Relaxed crystal structures

ThCo (Cmcm), relaxed in r2SCAN+rVV10:
{"group": "Cmcm", "cell": {"a": 3.681, "b": 11.144, "c": 3.921}, "sites": [["Th", "4c", 0, 0.1326, 0.25], ["Co", "4c", 0, 0.4085, 0.25]]}

Th7Co3 (P63mc), relaxed in r2SCAN+rVV10:
{"group": "P6_3mc", "cell": {"a": 9.643, "c": 6.162}, "sites": [["Th", "2b", "1/3", "2/3", 0.03], ["Th", "6c", 0.1253, 0.8747, 0.2326], ["Th", "6c", 0.5441, 0.4559, 0.0318], ["Co", "6c", 0.816, 0.184, 0.2771]]}

Th2Co2Bi (Pmmn), relaxed in r2SCAN+rVV10:
{"group": "Pmmn", "origin": 2, "cell": {"a": 3.656, "b": 3.926, "c": 15.987}, "sites": [["Th", "2a", 0.25, 0.25, 0.9173], ["Th", "2b", 0.25, 0.75, 0.7287], ["Co", "2a", 0.25, 0.25, 0.1124], ["Co", "2b", 0.25, 0.75, 0.2357], ["Bi", "2b", 0.25, 0.75, 0.408]]}

Th2Co2Tl (Pmmn), relaxed in r2SCAN+rVV10:
{"group": "Pmmn", "origin": 2, "cell": {"a": 3.69, "b": 4.034, "c": 14.258}, "sites": [["Th", "2a", 0.25, 0.25, 0.9107], ["Th", "2b", 0.25, 0.75, 0.7068], ["Co", "2a", 0.25, 0.25, 0.1246], ["Co", "2b", 0.25, 0.75, 0.263], ["Tl", "2b", 0.25, 0.75, 0.4491]]}

CaTh4Co4 (Pmmn), relaxed in r2SCAN+rVV10:
{"group": "Pmmn", "origin": 2, "cell": {"a": 3.681, "b": 3.904, "c": 27.956}, "sites": [["Th", "2a", 0.25, 0.25, 0.9529], ["Th", "2b", 0.25, 0.75, 0.8468], ["Th", "2b", 0.25, 0.75, 0.2469], ["Th", "2a", 0.25, 0.25, 0.3528], ["Co", "2a", 0.25, 0.25, 0.0636], ["Co", "2b", 0.25, 0.75, 0.1367], ["Co", "2b", 0.25, 0.75, 0.7357], ["Co", "2a", 0.25, 0.25, 0.6621], ["Ca", "2a", 0.25, 0.25, 0.5505]]}

NaTh4Co4 (Pmmn), relaxed in r2SCAN+rVV10:
{"group": "Pmmn", "origin": 2, "cell": {"a": 3.663, "b": 3.901, "c": 27.621}, "sites": [["Th", "2a", 0.25, 0.25, 0.9522], ["Th", "2b", 0.25, 0.75, 0.8446], ["Th", "2b", 0.25, 0.75, 0.2509], ["Th", "2a", 0.25, 0.25, 0.3582], ["Co", "2a", 0.25, 0.25, 0.0646], ["Co", "2b", 0.25, 0.75, 0.1389], ["Co", "2b", 0.25, 0.75, 0.7309], ["Co", "2a", 0.25, 0.25, 0.6582], ["Na", "2a", 0.25, 0.25, 0.5436]]}

BaTh4Co4 (Pmmn), relaxed in r2SCAN+rVV10:
{"group": "Pmmn", "origin": 2, "cell": {"a": 3.691, "b": 3.924, "c": 29.463}, "sites": [["Th", "2a", 0.25, 0.25, 0.9557], ["Th", "2b", 0.25, 0.75, 0.8554], ["Th", "2b", 0.25, 0.75, 0.233], ["Th", "2a", 0.25, 0.25, 0.3327], ["Co", "2a", 0.25, 0.25, 0.06], ["Co", "2b", 0.25, 0.75, 0.1292], ["Co", "2b", 0.25, 0.75, 0.7503], ["Co", "2a", 0.25, 0.25, 0.6814], ["Ba", "2a", 0.25, 0.25, 0.5644]]}

ThCoSi (P4/nmm), relaxed in r2SCAN+rVV10:
{"group": "P4/nmm", "origin": 2, "cell": {"a": 4.107, "c": 6.694}, "sites": [["Th", "2c", 0.25, 0.25, 0.6864], ["Co", "2a", 0.75, 0.25, 0], ["Si", "2c", 0.25, 0.25, 0.1787]]}

SrTh4Co3Ni (Pmmn), relaxed in r2SCAN+rVV10:
{"group": "Pmmn", "origin": 2, "cell": {"a": 3.701, "b": 4.017, "c": 28.481}, "sites": [["Th", "2a", 0.25, 0.25, 0.9553], ["Th", "2b", 0.25, 0.75, 0.8534], ["Th", "2b", 0.25, 0.75, 0.236], ["Th", "2a", 0.25, 0.25, 0.3387], ["Co", "2a", 0.25, 0.25, 0.061], ["Co", "2b", 0.25, 0.75, 0.1321], ["Co", "2b", 0.25, 0.75, 0.7437], ["Ni", "2a", 0.25, 0.25, 0.6761], ["Sr", "2a", 0.25, 0.25, 0.5584]]}

Sr2Th8Co5Ni3 (Pmm2), no spin, relaxed in r2SCAN+rVV10:
{"group": "Pmm2", "cell": {"a": 3.708, "b": 4.052, "c": 28.381}, "sites": [["Th", "1a", 0, 0, 0.9557], ["Th", "1d", 0.5, 0.5, 0.0467], ["Th", "1b", 0, 0.5, 0.8544], ["Th", "1c", 0.5, 0, 0.1506], ["Th", "1b", 0, 0.5, 0.2391], ["Th", "1c", 0.5, 0, 0.7659], ["Th", "1a", 0, 0, 0.3416], ["Th", "1d", 0.5, 0.5, 0.6635], ["Ni", "1a", 0, 0, 0.0667], ["Co", "1d", 0.5, 0.5, 0.9429], ["Co", "1b", 0, 0.5, 0.1341], ["Co", "1c", 0.5, 0, 0.87], ["Co", "1b", 0, 0.5, 0.746], ["Co", "1c", 0.5, 0, 0.2582], ["Ni", "1a", 0, 0, 0.6783], ["Ni", "1d", 0.5, 0.5, 0.3255], ["Sr", "1a", 0, 0, 0.5607], ["Sr", "1d", 0.5, 0.5, 0.4443]]}

Yb2Th8Co5Ni3 (Pmm2), relaxed in r2SCAN+rVV10:
{"group": "Pmm2", "cell": {"a": 3.7, "b": 4.012, "c": 26.344}, "sites": [["Th", "1a", 0, 0, 0.9535], ["Th", "1d", 0.5, 0.5, 0.0523], ["Th", "1b", 0, 0.5, 0.8434], ["Th", "1c", 0.5, 0, 0.1648], ["Th", "1b", 0, 0.5, 0.2613], ["Th", "1c", 0.5, 0, 0.7466], ["Th", "1a", 0, 0, 0.3758], ["Th", "1d", 0.5, 0.5, 0.6319], ["Ni", "1a", 0, 0, 0.0732], ["Co", "1d", 0.5, 0.5, 0.9397], ["Co", "1b", 0, 0.5, 0.1456], ["Co", "1c", 0.5, 0, 0.8618], ["Co", "1b", 0, 0.5, 0.7285], ["Co", "1c", 0.5, 0, 0.2787], ["Ni", "1a", 0, 0, 0.6589], ["Ni", "1d", 0.5, 0.5, 0.3484], ["Yb", "1a", 0, 0, 0.5437], ["Yb", "1d", 0.5, 0.5, 0.4638]]}
